Relaxed structures from a DFT study of SiH4 adsorbed on Si-terminated C54-TiSi2(111) precovered with 3.7 N(CH3)2 per nm²

They can include metastable forms and reference structures, such as a clean host or a free molecule. Learned potentials proposed many of the starting structures, and made any amorphous part.

A slab (C10H34N5Si49Ti24), relaxed in rev-vdW-DF2 with the first 30 atoms held:
122
Lattice="11.8869 0 0 -3.2621 11.4608 0 0 0 25" pbc="T T F"
Si 0.07 2.651 6
Si 6.014 2.651 6
Si 2.945 6.471 6
Si 8.889 6.471 6
Si -0.123 10.292 6
Si 5.82 10.292 6
Si 3.042 1.896 6.934
Si 8.986 1.896 6.934
Si -0.026 5.716 6.934
Si 5.917 5.716 6.934
Si 2.849 9.536 6.934
Si 8.792 9.536 6.934
Ti 5.072 0.384 7.256
Ti 11.016 0.384 7.256
Ti 2.004 4.204 7.256
Ti 7.947 4.204 7.256
Ti -1.065 8.024 7.256
Ti 4.879 8.024 7.256
Ti -0.968 3.448 8.19
Ti 4.975 3.448 8.19
Ti 1.907 7.269 8.19
Ti 7.85 7.269 8.19
Ti -1.162 11.089 8.19
Ti 4.782 11.089 8.19
Si 1.062 1.936 8.512
Si 7.005 1.936 8.512
Si 3.937 5.757 8.512
Si 9.88 5.757 8.512
Si 0.868 9.577 8.512
Si 6.812 9.577 8.512
Si 3.999 1.212 9.45
Si 6.856 5.024 9.445
Si 3.796 8.838 9.445
Si 9.929 1.201 9.453
Si 0.916 5.014 9.453
Si -2.151 8.849 9.454
Si 2.924 3.456 9.741
Si 8.866 3.457 9.721
Si -0.143 7.265 9.703
Si 5.797 7.279 9.741
Si 2.734 11.093 9.71
Si 8.663 11.099 9.737
Si -0.225 10.341 10.537
Si -0.049 2.727 10.572
Si 5.905 2.702 10.585
Si 2.839 6.543 10.56
Si 8.764 6.51 10.573
Si 5.7 10.365 10.563
Ti 1.995 1.176 11.128
Ti 7.938 1.197 11.135
Ti 4.865 5.002 11.12
Ti 1.803 8.826 11.094
Ti 7.729 8.805 11.114
Ti -1.078 5.031 11.15
Ti 4.986 0.415 11.873
Ti 7.819 4.194 11.897
Ti -1.162 8.029 11.868
Ti 10.912 0.391 12.004
Ti 1.92 4.194 12.006
Ti 4.773 8.027 12.001
Si 3.994 2.699 12.195
Si 9.874 2.759 12.232
Si 6.841 6.51 12.202
Si 0.874 6.564 12.187
Si -2.257 10.316 12.151
Si 3.736 10.396 12.208
Si 0.314 2.374 12.923
Si 3.186 6.184 12.911
Si 6.057 10.008 12.909
Si 0.059 10.219 12.896
Si 9.121 6.333 13.114
Si 6.271 2.487 13.183
N 1.158 3.441 14.121
N 3.947 7.309 14.109
N 6.907 11.055 14.117
H 2.309 8.661 14.224
H 8.582 0.987 14.326
H -0.432 4.836 14.307
H 8.369 9.543 14.448
H 2.626 1.94 14.471
H 5.455 5.874 14.524
H -0.675 7.457 14.652
C 9.371 0.524 14.93
H 4.788 0.731 14.874
N 6.313 2.179 14.913
C 0.357 4.382 14.92
N 9.335 6.512 14.855
C 3.085 8.23 14.87
C 2.139 2.771 14.999
C 4.914 6.685 15.03
C 7.882 10.367 14.987
H 7.932 3.472 15.229
H 10.022 1.319 15.332
H 2.917 3.49 15.309
H 1.008 5.183 15.31
H 3.693 9.056 15.28
H 8.66 11.079 15.313
H 7.501 5.648 15.376
C -1.46 7.289 15.409
H 5.645 7.439 15.368
C 5.462 1.226 15.592
H 2.598 7.7 15.711
C 7.194 2.897 15.809
H -0.115 3.862 15.777
C 8.336 6.179 15.847
H -1.805 8.282 15.764
H 5.64 11.451 15.781
H 1.638 2.373 15.903
H 4.396 6.269 15.917
H 7.376 9.958 15.883
H 6.062 0.437 16.093
H -0.864 11.099 16.14
H -1.002 6.769 16.274
H 7.938 7.089 16.342
H 4.845 1.718 16.372
H 7.741 2.201 16.474
H 6.636 3.6 16.462
H 8.759 5.531 16.641
H 0.772 9.377 16.678
Si -0.195 10.358 17.247
H -1.22 9.634 18.053
H 0.529 11.319 18.128

A slab (C10H34N5Si49Ti24), relaxed in rev-vdW-DF2 with the first 30 atoms held:
122
Lattice="11.8869 0 0 -3.2621 11.4608 0 0 0 25" pbc="T T F"
Si 0.07 2.651 6
Si 6.014 2.651 6
Si 2.945 6.471 6
Si 8.889 6.471 6
Si -0.123 10.292 6
Si 5.82 10.292 6
Si 3.042 1.896 6.934
Si 8.986 1.896 6.934
Si -0.026 5.716 6.934
Si 5.917 5.716 6.934
Si 2.849 9.536 6.934
Si 8.792 9.536 6.934
Ti 5.072 0.384 7.256
Ti 11.016 0.384 7.256
Ti 2.004 4.204 7.256
Ti 7.947 4.204 7.256
Ti -1.065 8.024 7.256
Ti 4.879 8.024 7.256
Ti -0.968 3.448 8.19
Ti 4.975 3.448 8.19
Ti 1.907 7.269 8.19
Ti 7.85 7.269 8.19
Ti -1.162 11.089 8.19
Ti 4.782 11.089 8.19
Si 1.062 1.936 8.512
Si 7.005 1.936 8.512
Si 3.937 5.757 8.512
Si 9.88 5.757 8.512
Si 0.868 9.577 8.512
Si 6.812 9.577 8.512
Si 3.999 1.212 9.45
Si 6.856 5.023 9.445
Si 3.796 8.838 9.445
Si 9.929 1.201 9.453
Si 0.916 5.014 9.453
Si -2.151 8.849 9.454
Si 2.924 3.456 9.741
Si 8.866 3.457 9.722
Si -0.143 7.265 9.704
Si 5.797 7.278 9.74
Si 2.735 11.093 9.71
Si 8.663 11.099 9.736
Si -0.225 10.341 10.537
Si -0.05 2.726 10.572
Si 5.905 2.701 10.587
Si 2.838 6.543 10.561
Si 8.765 6.509 10.573
Si 5.7 10.365 10.563
Ti 1.995 1.176 11.128
Ti 7.938 1.196 11.135
Ti -1.078 5.03 11.15
Ti 4.864 5.002 11.119
Ti 1.803 8.826 11.094
Ti 7.729 8.804 11.113
Ti 4.986 0.414 11.873
Ti 7.818 4.192 11.899
Ti -1.163 8.027 11.869
Ti 10.913 0.39 12.004
Ti 1.921 4.194 12.006
Ti 4.773 8.025 12
Si -2.256 10.315 12.148
Si 3.997 2.699 12.196
Si 9.874 2.759 12.233
Si 6.841 6.508 12.2
Si 0.874 6.564 12.188
Si 3.737 10.395 12.208
Si 0.314 2.373 12.923
Si 3.187 6.183 12.912
Si 6.059 10.005 12.909
Si 0.06 10.213 12.896
Si 9.119 6.336 13.117
Si 6.272 2.483 13.186
N 1.157 3.442 14.121
N 3.95 7.308 14.109
N 6.913 11.048 14.117
H 2.313 8.66 14.227
H 8.588 0.978 14.33
H -0.434 4.836 14.307
H 8.374 9.534 14.444
H 2.626 1.942 14.472
H 5.458 5.871 14.52
H -0.698 7.473 14.668
C 9.378 0.516 14.933
H 4.775 0.724 14.861
N 6.311 2.16 14.914
C 0.354 4.382 14.92
N 9.326 6.5 14.86
C 3.09 8.229 14.871
C 2.137 2.773 15
C 4.92 6.684 15.027
C 7.888 10.358 14.985
H 7.942 3.432 15.247
H 10.03 1.312 15.334
H 2.915 3.493 15.31
H 1.005 5.184 15.311
H 3.7 9.055 15.279
H 8.666 11.069 15.312
H 7.503 5.605 15.367
C -1.477 7.279 15.425
H 5.654 7.438 15.36
C 5.45 1.21 15.584
H 2.605 7.7 15.713
C 7.195 2.863 15.819
H -0.117 3.863 15.777
C 8.333 6.136 15.847
H -1.833 8.259 15.804
H 5.649 11.443 15.784
H 1.637 2.375 15.904
H 4.405 6.272 15.917
H 7.382 9.947 15.881
H 6.043 0.412 16.081
H -0.833 11.071 16.11
H -1.008 6.746 16.276
H 4.835 1.701 16.366
H 7.926 7.032 16.361
H 7.731 2.155 16.481
H 6.642 3.567 16.474
H 8.765 5.477 16.627
H 0.782 9.352 16.721
Si -0.194 10.349 17.246
H -1.24 9.645 18.043
H 0.514 11.323 18.125

A slab (C10H34N5Si49Ti24), relaxed in rev-vdW-DF2 with the first 30 atoms held:
122
Lattice="11.8869 0 0 -3.2621 11.4608 0 0 0 25" pbc="T T F"
Si 0.07 2.651 6
Si 6.014 2.651 6
Si 2.945 6.471 6
Si 8.889 6.471 6
Si -0.123 10.292 6
Si 5.82 10.292 6
Si 3.042 1.896 6.934
Si 8.986 1.896 6.934
Si -0.026 5.716 6.934
Si 5.917 5.716 6.934
Si 2.849 9.536 6.934
Si 8.792 9.536 6.934
Ti 5.072 0.384 7.256
Ti 11.016 0.384 7.256
Ti 2.004 4.204 7.256
Ti 7.947 4.204 7.256
Ti -1.065 8.024 7.256
Ti 4.879 8.024 7.256
Ti -0.968 3.448 8.19
Ti 4.975 3.448 8.19
Ti 1.907 7.269 8.19
Ti 7.85 7.269 8.19
Ti -1.162 11.089 8.19
Ti 4.782 11.089 8.19
Si 1.062 1.936 8.512
Si 7.005 1.936 8.512
Si 3.937 5.757 8.512
Si 9.88 5.757 8.512
Si 0.868 9.577 8.512
Si 6.812 9.577 8.512
Si 3.974 1.195 9.444
Si 9.928 1.205 9.438
Si 0.925 5.03 9.454
Si 6.865 5.022 9.456
Si -2.148 8.847 9.461
Si 3.793 8.841 9.452
Si 2.937 3.451 9.731
Si 8.867 3.467 9.738
Si -0.149 7.273 9.735
Si 5.81 7.274 9.722
Si 2.719 11.087 9.727
Si 8.688 11.1 9.705
Si 5.904 2.725 10.544
Si -0.037 2.71 10.561
Si 2.834 6.516 10.58
Si 8.784 6.561 10.575
Si -0.257 10.33 10.588
Si 5.705 10.315 10.56
Ti 7.963 1.165 11.114
Ti -1.071 5.005 11.123
Ti 1.786 8.801 11.114
Ti 2.004 1.191 11.178
Ti 4.878 5.012 11.156
Ti 7.744 8.854 11.164
Ti 10.892 0.365 11.849
Ti 4.994 0.372 11.949
Ti 1.919 4.229 11.892
Ti 4.768 8.04 11.874
Ti 7.872 4.199 12.007
Ti -1.158 8.049 11.982
Si 3.922 2.73 12.248
Si 9.959 2.697 12.211
Si 0.912 6.527 12.208
Si 6.808 6.566 12.225
Si -2.188 10.386 12.238
Si 3.702 10.326 12.26
Si 6.227 2.397 12.886
Si 9.146 6.189 12.917
Si 0.34 2.388 13.051
Si 0.108 10.109 13.074
Si 5.954 10.299 13.143
Si 3.203 6.372 13.152
H 2.664 11.027 13.384
N 7.083 3.397 14.121
N -1.962 7.296 14.113
H 8.248 8.591 14.25
H 5.527 4.83 14.316
H 8.545 1.882 14.455
H -0.426 5.878 14.499
H 2.418 1.285 14.598
N 0.649 2.399 14.788
C 6.288 4.334 14.931
N 3.313 6.162 14.885
C 9.048 8.193 14.887
N 6.008 10.394 14.901
H 7.99 11.111 14.887
C 7.997 2.655 15.011
H 1.812 4.702 14.976
C -0.979 6.67 15.021
H 4.903 7.524 15.079
H 10.863 3.583 15.214
H 4.013 9.809 15.221
H -2.252 9.032 15.29
C 1.749 1.666 15.384
H 6.954 5.104 15.36
H -0.255 7.422 15.373
Si 0.709 10.223 15.373
H 8.722 3.356 15.456
C 2.46 5.281 15.65
H 1.776 9.191 15.605
C 7.154 10.958 15.588
C -0.237 3.029 15.744
C 4.222 6.931 15.71
H 8.586 7.647 15.734
H 4.525 0.089 15.803
H 7.429 2.174 15.83
H 5.784 3.8 15.759
C 4.855 10.251 15.769
H -1.489 6.232 15.902
H 10.168 0.477 16.041
H 1.381 0.804 15.977
H 2.343 2.309 16.06
H 3.063 4.564 16.244
H 4.527 11.232 16.168
H -0.406 9.907 16.333
H 11.169 2.285 16.409
H 0.311 3.739 16.392
H 1.823 5.847 16.36
H 4.833 6.266 16.352
H 3.672 7.622 16.378
H 7.494 10.293 16.407
H 5.088 9.603 16.635

A slab (C10H34N5Si49Ti24), relaxed in rev-vdW-DF2 with the first 30 atoms held:
122
Lattice="11.8869 0 0 -3.2621 11.4608 0 0 0 25" pbc="T T F"
Si 0.07 2.651 6
Si 6.014 2.651 6
Si 2.945 6.471 6
Si 8.889 6.471 6
Si -0.123 10.292 6
Si 5.82 10.292 6
Si 3.042 1.896 6.934
Si 8.986 1.896 6.934
Si -0.026 5.716 6.934
Si 5.917 5.716 6.934
Si 2.849 9.536 6.934
Si 8.792 9.536 6.934
Ti 5.072 0.384 7.256
Ti 11.016 0.384 7.256
Ti 2.004 4.204 7.256
Ti 7.947 4.204 7.256
Ti -1.065 8.024 7.256
Ti 4.879 8.024 7.256
Ti -0.968 3.448 8.19
Ti 4.975 3.448 8.19
Ti 1.907 7.269 8.19
Ti 7.85 7.269 8.19
Ti -1.162 11.089 8.19
Ti 4.782 11.089 8.19
Si 1.062 1.936 8.512
Si 7.005 1.936 8.512
Si 3.937 5.757 8.512
Si 9.88 5.757 8.512
Si 0.868 9.577 8.512
Si 6.812 9.577 8.512
Si 3.999 1.212 9.45
Si 6.856 5.023 9.445
Si 3.796 8.838 9.446
Si 9.929 1.201 9.453
Si 0.916 5.014 9.453
Si -2.151 8.849 9.454
Si 2.924 3.456 9.741
Si 8.866 3.457 9.721
Si -0.143 7.265 9.703
Si 5.797 7.279 9.74
Si 2.735 11.093 9.71
Si 8.663 11.099 9.736
Si -0.225 10.341 10.537
Si -0.05 2.726 10.572
Si 5.905 2.701 10.586
Si 2.839 6.543 10.561
Si 8.764 6.509 10.573
Si 5.7 10.365 10.563
Ti 1.995 1.176 11.128
Ti 7.938 1.197 11.134
Ti -1.078 5.03 11.15
Ti 4.864 5.002 11.119
Ti 1.803 8.826 11.094
Ti 7.729 8.804 11.113
Ti 4.986 0.414 11.873
Ti 7.818 4.193 11.898
Ti -1.163 8.028 11.869
Ti 10.912 0.39 12.004
Ti 1.921 4.194 12.006
Ti 4.773 8.026 12.001
Si -2.256 10.315 12.15
Si 3.996 2.699 12.196
Si 9.874 2.759 12.233
Si 6.841 6.508 12.2
Si 0.874 6.564 12.188
Si 3.737 10.395 12.208
Si 0.314 2.374 12.923
Si 3.187 6.183 12.912
Si 6.059 10.005 12.909
Si 0.06 10.215 12.896
Si 9.119 6.334 13.116
Si 6.272 2.485 13.185
N 1.158 3.441 14.122
N 3.951 7.307 14.109
N 6.911 11.051 14.117
H 2.314 8.661 14.227
H 8.584 0.981 14.327
H -0.432 4.836 14.309
H 8.374 9.539 14.449
H 2.624 1.938 14.472
H 5.458 5.87 14.52
H -0.688 7.465 14.661
C 9.374 0.519 14.931
H 4.779 0.728 14.867
N 6.311 2.168 14.914
C 0.356 4.381 14.921
N 9.33 6.503 14.859
C 3.091 8.229 14.871
C 2.138 2.77 14.999
C 4.92 6.682 15.027
C 7.886 10.363 14.988
H 7.937 3.449 15.239
H 10.025 1.316 15.332
H 2.917 3.489 15.309
H 1.008 5.182 15.313
H 3.702 9.054 15.279
H 8.662 11.076 15.314
H 7.502 5.622 15.373
C -1.469 7.281 15.418
H 5.654 7.436 15.361
C 5.454 1.216 15.588
H 2.606 7.699 15.714
C 7.194 2.877 15.815
H -0.116 3.861 15.777
C 8.335 6.152 15.849
H -1.82 8.266 15.788
H 5.645 11.447 15.783
H 1.637 2.373 15.904
H 4.404 6.269 15.916
H 7.38 9.953 15.883
H 6.05 0.422 16.085
H -0.839 11.087 16.134
H -1.004 6.753 16.274
H 4.839 1.708 16.369
H 7.934 7.053 16.357
H 7.736 2.173 16.477
H 6.639 3.579 16.471
H 8.764 5.495 16.633
H 0.773 9.348 16.689
Si -0.184 10.344 17.247
H -1.22 9.637 18.054
H 0.549 11.3 18.126

A slab (C10H34N5Si49Ti24), relaxed in rev-vdW-DF2 with the first 30 atoms held:
122
Lattice="11.8869 0 0 -3.2621 11.4608 0 0 0 25" pbc="T T F"
Si 0.07 2.651 6
Si 6.014 2.651 6
Si 2.945 6.471 6
Si 8.889 6.471 6
Si -0.123 10.292 6
Si 5.82 10.292 6
Si 3.042 1.896 6.934
Si 8.986 1.896 6.934
Si -0.026 5.716 6.934
Si 5.917 5.716 6.934
Si 2.849 9.536 6.934
Si 8.792 9.536 6.934
Ti 5.072 0.384 7.256
Ti 11.016 0.384 7.256
Ti 2.004 4.204 7.256
Ti 7.947 4.204 7.256
Ti -1.065 8.024 7.256
Ti 4.879 8.024 7.256
Ti -0.968 3.448 8.19
Ti 4.975 3.448 8.19
Ti 1.907 7.269 8.19
Ti 7.85 7.269 8.19
Ti -1.162 11.089 8.19
Ti 4.782 11.089 8.19
Si 1.062 1.936 8.512
Si 7.005 1.936 8.512
Si 3.937 5.757 8.512
Si 9.88 5.757 8.512
Si 0.868 9.577 8.512
Si 6.812 9.577 8.512
Si 3.986 1.22 9.435
Si 9.907 1.211 9.435
Si -2.159 8.841 9.445
Si 0.912 5.024 9.456
Si 6.864 5.036 9.456
Si 3.798 8.851 9.459
Si 2.919 3.472 9.736
Si 8.873 3.457 9.731
Si -0.137 7.276 9.717
Si 5.789 7.278 9.73
Si 2.73 11.101 9.711
Si 8.665 11.098 9.738
Si -0.219 10.345 10.549
Si 5.707 10.344 10.532
Si -0.036 2.725 10.559
Si 5.891 2.706 10.562
Si 2.826 6.546 10.57
Si 8.781 6.512 10.566
Ti 2.019 1.185 11.137
Ti 4.857 5.007 11.105
Ti 1.797 8.844 11.137
Ti 7.731 8.792 11.117
Ti 7.933 1.195 11.179
Ti -1.079 5.01 11.167
Ti 4.897 0.394 11.849
Ti 7.854 4.222 11.9
Ti -1.17 8.024 11.876
Ti 10.986 0.376 12.044
Ti 1.917 4.228 11.998
Ti 4.777 8.061 11.989
Si -2.145 10.298 12.144
Si 3.992 2.727 12.212
Si 9.864 2.735 12.218
Si 6.811 6.518 12.154
Si 0.867 6.582 12.223
Si 3.636 10.397 12.222
Si 0.324 2.413 12.906
Si 3.2 6.215 12.923
Si 5.942 10.26 12.882
Si 6.252 2.42 13.066
Si 9.067 6.426 13.145
Si 0.118 10.145 13.132
H 8.659 10.935 13.353
N 1.071 3.507 14.129
N 4.052 7.306 14.097
H -0.568 4.86 14.235
H 2.435 8.673 14.327
H 5.589 5.869 14.441
H 2.648 2.143 14.563
H 8.125 1.092 14.671
Si 11.066 0.151 14.789
N 6.431 2.314 14.817
H 8.831 4.148 14.833
C 0.214 4.441 14.879
N 8.976 6.25 14.899
C 3.252 8.237 14.914
N 0.334 9.989 14.86
H 4.739 0.285 14.968
C 5.055 6.668 14.974
H -0.684 8.162 15.016
C 2.055 2.923 15.059
H 4.842 3.62 15.205
H 8.886 8.325 15.242
H 0.826 5.276 15.264
H 5.788 7.426 15.296
H 3.9 9.053 15.279
H 0.548 0.385 15.382
H 10.221 1.214 15.428
C 7.476 1.534 15.441
H 2.732 3.721 15.406
H 7.372 10.314 15.425
C 8.668 4.984 15.532
C 1.031 10.992 15.636
C 5.529 2.956 15.747
H -0.262 3.924 15.733
C -0.226 8.925 15.663
C 8.758 7.378 15.783
H 2.826 7.71 15.788
H 1.548 2.481 15.936
H 7.614 4.947 15.874
H 4.568 6.24 15.871
H 7.055 0.707 16.049
H 8.104 2.154 16.109
H 7.732 7.364 16.202
H 1.845 10.54 16.238
H 3.607 0.045 16.34
H 4.926 2.219 16.315
H 0.559 8.43 16.269
H 9.31 4.82 16.421
H -0.995 9.306 16.362
H 6.085 3.563 16.487
H 9.458 7.362 16.64

A slab (C10H34N5Si49Ti24), relaxed in rev-vdW-DF2 with the first 30 atoms held:
122
Lattice="11.8869 0 0 -3.2621 11.4608 0 0 0 27.5" pbc="T T F"
Si 0.07 2.651 6
Si 6.014 2.651 6
Si 2.945 6.471 6
Si 8.889 6.471 6
Si -0.123 10.292 6
Si 5.82 10.292 6
Si 3.042 1.896 6.934
Si 8.986 1.896 6.934
Si -0.026 5.716 6.934
Si 5.917 5.716 6.934
Si 2.849 9.536 6.934
Si 8.792 9.536 6.934
Ti 5.072 0.384 7.256
Ti 11.016 0.384 7.256
Ti 2.004 4.204 7.256
Ti 7.947 4.204 7.256
Ti -1.065 8.024 7.256
Ti 4.879 8.024 7.256
Ti -0.968 3.448 8.19
Ti 4.975 3.448 8.19
Ti 1.907 7.269 8.19
Ti 7.85 7.269 8.19
Ti -1.162 11.089 8.19
Ti 4.782 11.089 8.19
Si 1.062 1.936 8.512
Si 7.005 1.936 8.512
Si 3.937 5.757 8.512
Si 9.88 5.757 8.512
Si 0.868 9.577 8.512
Si 6.812 9.577 8.512
Si 3.977 1.211 9.448
Si 0.923 5.021 9.445
Si 9.921 1.199 9.452
Si 6.859 5.027 9.459
Si -2.141 8.849 9.452
Si 3.791 8.844 9.453
Si 2.92 3.467 9.736
Si 8.868 3.453 9.723
Si -0.141 7.271 9.712
Si 5.787 7.273 9.734
Si 2.728 11.104 9.715
Si 8.662 11.095 9.72
Si -0.038 2.722 10.558
Si 5.905 2.69 10.566
Si 8.79 6.512 10.557
Si 2.843 6.553 10.591
Si -0.236 10.338 10.565
Si 5.694 10.36 10.556
Ti 1.978 1.168 11.117
Ti -1.06 5.004 11.11
Ti 4.867 4.986 11.141
Ti 1.786 8.841 11.122
Ti 7.727 8.809 11.105
Ti 7.943 1.203 11.182
Ti 4.924 0.366 11.884
Ti 7.821 4.195 11.905
Ti -1.141 8.044 11.88
Ti 10.944 0.374 11.987
Ti 1.912 4.209 12.011
Ti 4.769 8.063 11.984
Si -2.173 10.317 12.135
Si 3.957 2.676 12.162
Si 9.888 2.753 12.215
Si 6.762 6.514 12.158
Si 0.89 6.57 12.208
Si 3.71 10.41 12.219
Si 0.313 2.381 12.911
Si 9.083 6.374 12.926
Si 6.022 10.097 12.915
Si 3.247 6.176 12.951
Si 6.203 2.452 13.121
Si 0.063 10.17 13.161
N 1.121 3.458 14.124
N 3.949 7.415 14.096
N 7.058 11.007 14.106
H 2.145 8.544 14.182
H -0.487 4.84 14.279
H 8.328 9.305 14.305
H 9.01 1.17 14.449
H 2.633 2.004 14.491
H 5.745 6.373 14.574
C 2.994 8.271 14.819
N 6.182 2.491 14.898
C 0.289 4.387 14.909
H 5.26 4.365 14.898
H -1.204 8.284 14.902
N 0.001 10.01 14.909
C 7.996 10.175 14.887
C 9.73 0.551 14.998
C 2.09 2.798 15.022
C 5.008 7.031 15.047
H 3.5 9.199 15.141
H 4.387 0.293 15.186
H -3.002 10.772 15.158
H 6.893 0.546 15.253
H 0.921 5.194 15.318
H 10.526 1.209 15.393
H 2.822 3.539 15.386
H 5.534 7.942 15.384
C 5.817 3.713 15.583
C -0.64 8.916 15.608
H 2.614 7.748 15.718
C 6.708 1.486 15.793
H -0.197 3.858 15.751
H 7.509 9.816 15.814
C 0.69 10.937 15.781
H 9.227 0.064 15.854
H 1.571 2.355 15.894
H 4.579 6.527 15.935
H 6.698 4.273 15.962
H 0.1 8.268 16.121
H 7.655 1.812 16.269
H 1.507 10.445 16.348
H -1.343 9.29 16.38
H 5.168 3.489 16.454
H -0.005 11.379 16.525
H 5.99 1.281 16.612
H 9.782 3.059 17.937
H 7.578 3.615 18.794
Si 8.846 2.892 19.086
H 8.558 1.444 19.282
H 9.468 3.448 20.319
